Relaxed point defects in Ti2In2N (R-3m)

Each is one defect in a periodic cell, named by the atoms that it adds and removes. Nearby atoms may have rearranged, and its site needn't be the most stable one. Unless it was free, the lattice is the bulk crystal's, which may come from another functional.

One interstitial He atom (HeIn26N13Ti26), relaxed in r2SCAN with the lattice free:
66
Lattice="11.0464 2.7333 0 -7.8903 8.1998 0 25.2489 -7.2887 9.636" pbc="T T T"
Ti 1.582 0.903 1.033
Ti 4.721 0.897 1.019
Ti 3.158 3.644 1.034
Ti 0.02 3.652 1.034
Ti -1.566 6.387 1.033
Ti 1.595 6.366 1.034
Ti 4.757 6.372 1.033
Ti 7.905 6.405 1.019
Ti 3.193 9.094 1.019
Ti 6.325 9.11 1.023
Ti 7.905 0.92 1.053
Ti 6.333 3.636 1.053
Ti 9.472 3.639 1.053
In 11.089 -0.971 3.38
In 7.92 -0.874 3.395
In 14.195 -0.88 3.381
In 6.153 1.72 3.353
In 9.655 1.722 3.353
In 12.676 1.822 3.381
In 15.775 1.787 3.381
In 4.772 4.521 3.395
In 11.018 4.549 3.395
In 14.151 4.558 3.38
In 7.902 4.754 3.353
In 9.517 7.342 3.38
In 12.637 7.287 3.385
He 7.903 2.732 4.533
In 18.927 -3.656 6.207
In 15.79 -3.549 6.228
In 14.2 -0.902 6.207
In 17.384 -0.895 6.203
In 20.528 -0.912 6.203
In 23.704 -0.927 6.207
In 12.654 1.829 6.207
In 15.793 1.802 6.207
In 18.952 1.845 6.207
In 22.115 1.801 6.203
In 17.29 4.503 6.228
In 20.613 4.509 6.228
In 14.194 4.556 6.203
Ti 20.529 -2.738 8.547
Ti 26.84 -2.735 8.52
Ti 18.946 -0.001 8.547
Ti 22.108 0.001 8.547
Ti 22.11 -5.473 8.56
Ti 25.254 -5.473 8.569
Ti 23.687 -2.732 8.558
Ti 30.004 -2.739 8.569
Ti 25.262 0.008 8.569
Ti 28.419 -0.005 8.558
Ti 20.524 2.733 8.558
Ti 23.687 2.738 8.56
Ti 26.833 2.731 8.56
N 23.683 -4.555 9.623
N 26.836 -4.555 9.608
N 29.995 -4.559 9.623
N 33.152 -4.557 9.622
N 22.105 -1.81 9.599
N 25.266 -1.821 9.608
N 28.418 -1.828 9.608
N 31.585 -1.826 9.617
N 17.364 0.902 9.617
N 20.516 0.903 9.599
N 23.681 0.921 9.617
N 26.842 0.91 9.623
N 30.008 0.904 9.599

One interstitial B atom (BIn26N13Ti26), relaxed in r2SCAN with the lattice free:
66
Lattice="10.9368 2.7062 0 -7.812 8.1185 0 24.9984 -7.2164 9.7828" pbc="T T T"
N 1.575 2.689 0.014
N 4.671 2.682 0.012
N -3.126 5.41 0
N -0.004 5.425 0.012
N 6.251 5.417 0.014
N -4.68 8.107 0
N -1.567 8.104 0
N 1.55 8.102 0.014
N 4.709 8.102 0.012
N 3.125 5.403 0.205
Ti 9.375 3.599 1.048
Ti 1.568 0.877 1.099
Ti 4.689 0.877 1.123
Ti 7.796 0.896 1.099
Ti 0.012 3.617 1.077
Ti 3.125 3.57 1.12
Ti 6.229 3.6 1.077
Ti -1.576 6.312 1.123
Ti 1.538 6.32 1.12
Ti 4.713 6.319 1.12
Ti 7.824 6.318 1.099
Ti 3.135 8.993 1.077
Ti 6.263 9.02 1.123
In 9.376 1.807 3.388
In 7.822 4.494 3.388
In 10.927 4.496 3.388
In 7.797 -0.903 3.476
In 10.934 -0.91 3.473
In 14.077 -0.902 3.476
In 6.257 1.803 3.475
In 12.489 1.797 3.475
In 15.625 1.795 3.491
In 4.69 4.503 3.473
In 14.063 4.484 3.476
In 9.379 7.197 3.475
In 12.501 7.204 3.473
In 15.479 -3.53 6.185
In 18.898 -3.535 6.185
In 20.309 4.331 6.185
In 14.047 -0.884 6.323
In 17.179 -0.875 6.326
In 20.31 -0.878 6.319
In 23.409 -0.929 6.319
In 12.536 1.784 6.326
In 15.625 1.795 6.343
In 18.734 1.768 6.323
In 21.904 1.78 6.319
In 14.093 4.501 6.323
In 17.16 4.475 6.326
B 28.124 -1.813 7.334
Ti 21.865 -5.416 8.695
Ti 25.008 -5.417 8.695
Ti 20.327 -2.707 8.685
Ti 23.443 -2.712 8.687
Ti 26.597 -2.694 8.68
Ti 29.65 -2.696 8.68
Ti 28.125 -0.05 8.68
Ti 18.749 -0.017 8.687
Ti 21.874 -0.009 8.679
Ti 24.984 -0.001 8.685
Ti 20.312 2.68 8.685
Ti 23.43 2.701 8.687
Ti 26.561 2.687 8.695
N 23.442 -4.508 9.774
N 32.798 -4.521 9.774
N 17.195 0.882 9.774

One interstitial F atom (FIn26N13Ti26), relaxed in r2SCAN with the lattice free:
66
Lattice="3.1139 10.7868 0.0001 -7.7848 8.0901 0.0001 -6.2279 25.1698 9.9049" pbc="T T T"
N -3.112 5.406 0.019
N -0.035 5.426 0.063
N -4.668 8.06 0.063
N -6.23 10.801 0.073
N -3.112 10.794 0.073
N -4.665 13.498 0.073
N -1.518 13.518 0.063
Ti -0.029 8.986 1.03
Ti 1.562 11.732 1.031
Ti -4.64 17.072 1.031
Ti -1.566 6.307 1.139
Ti -6.237 8.986 1.148
Ti -1.536 11.695 1.148
Ti -6.233 14.412 1.148
Ti 0.01 14.403 1.139
Ti -1.552 17.081 1.139
Ti -3.109 8.983 1.152
Ti -7.8 11.704 1.151
Ti -4.669 11.698 1.186
Ti -3.098 14.406 1.151
In -6.226 17.988 3.104
In -3.099 12.6 3.541
In -7.783 15.311 3.517
In -4.675 15.311 3.522
In -1.557 15.292 3.542
In -9.322 17.987 3.522
In -3.127 17.981 3.517
In 0.002 17.992 3.542
In -7.767 20.678 3.516
In -4.681 20.673 3.521
In -1.559 20.674 3.541
In -6.224 23.383 3.542
In -3.121 23.393 3.541
In -6.227 17.998 5.753
In -7.757 20.653 6.442
In -4.684 20.659 6.441
In -9.333 23.37 6.415
In -6.217 23.398 6.415
In -3.118 23.375 6.401
In -10.941 26.076 6.442
In -7.798 26.082 6.415
In -4.65 26.123 6.442
In -1.573 26.111 6.441
In -9.328 28.777 6.401
In -6.192 28.778 6.441
In -7.788 31.485 6.401
F -3.112 28.777 7.995
Ti -9.35 26.996 8.799
Ti -6.215 26.993 8.815
Ti -10.881 29.671 8.799
Ti -7.786 29.692 8.799
Ti -12.434 32.375 8.799
Ti -9.352 32.363 8.799
Ti -6.234 32.356 8.798
Ti -3.105 32.357 8.815
Ti -7.8 35.073 8.815
Ti -4.669 35.07 8.792
Ti -4.724 29.712 8.919
Ti -10.9 35.004 8.919
Ti -9.281 37.796 8.919
N -6.218 25.18 9.882
N -7.786 27.914 9.895
N -7.812 33.252 9.895
N -4.675 33.266 9.882
N -6.228 35.976 9.882
N -9.308 41.347 9.895

One interstitial O atom (In26N13OTi26), relaxed in r2SCAN with the lattice free:
66
Lattice="-10.879 -2.6918 0 -3.1082 -10.7675 0.0001 24.8664 -7.1783 9.9134" pbc="T T T"
N -7.75 -8.067 0.047
N -6.215 -5.386 0.012
N -3.126 -5.375 0.047
N -7.77 -2.716 0.047
N -12.444 -10.772 0.097
N -9.315 -10.779 0.097
N -10.874 -8.066 0.097
Ti -6.243 -12.579 1.063
Ti -4.66 -9.841 1.063
Ti -6.205 -7.17 1.14
Ti -7.765 -4.503 1.14
Ti -4.676 -4.485 1.14
Ti 0.028 -1.814 1.063
Ti -9.326 -12.588 1.152
Ti -7.749 -9.867 1.153
Ti -1.558 -9.893 1.153
Ti -3.127 -7.166 1.152
Ti 0.001 -7.18 1.224
Ti -1.568 -4.474 1.153
Ti 1.578 -4.479 1.152
In -4.661 -11.667 3.163
In 0.001 -14.359 3.544
In -3.108 -14.348 3.521
In -1.56 -11.678 3.519
In 1.556 -11.667 3.544
In 4.658 -11.655 3.519
In -3.116 -8.982 3.521
In 3.12 -8.979 3.521
In 4.677 -6.284 3.519
In 6.218 -3.592 3.544
In -0.004 -8.993 3.556
In -1.566 -6.27 3.556
In 1.574 -6.279 3.556
In 6.218 -8.975 5.835
In 4.65 -17.06 6.438
In 6.212 -14.366 6.415
In 12.453 -14.379 6.441
In 9.323 -14.35 6.415
In 10.896 -11.682 6.431
In 4.672 -11.641 6.441
In 7.771 -11.65 6.438
In 13.994 -11.645 6.431
In 9.3 -8.981 6.441
In 12.413 -8.981 6.431
In 10.889 -6.285 6.415
In 14.004 -6.29 6.438
O 13.989 -17.051 7.952
Ti 10.884 -18.838 8.829
Ti 9.338 -16.136 8.809
Ti 18.63 -16.141 8.814
Ti 10.88 -13.486 8.814
Ti 13.993 -13.468 8.829
Ti 17.106 -13.48 8.809
Ti 12.435 -10.77 8.814
Ti 15.564 -10.758 8.814
Ti 18.63 -10.768 8.809
Ti 20.198 -8.079 8.829
Ti 12.478 -16.173 8.89
Ti 15.504 -16.181 8.89
Ti 17.093 -8.03 8.89
N 18.648 -17.94 9.907
N 20.203 -15.226 9.909
N 15.571 -12.577 9.909
N 13.997 -9.874 9.907
N 20.18 -9.89 9.909
N 23.308 -9.879 9.907
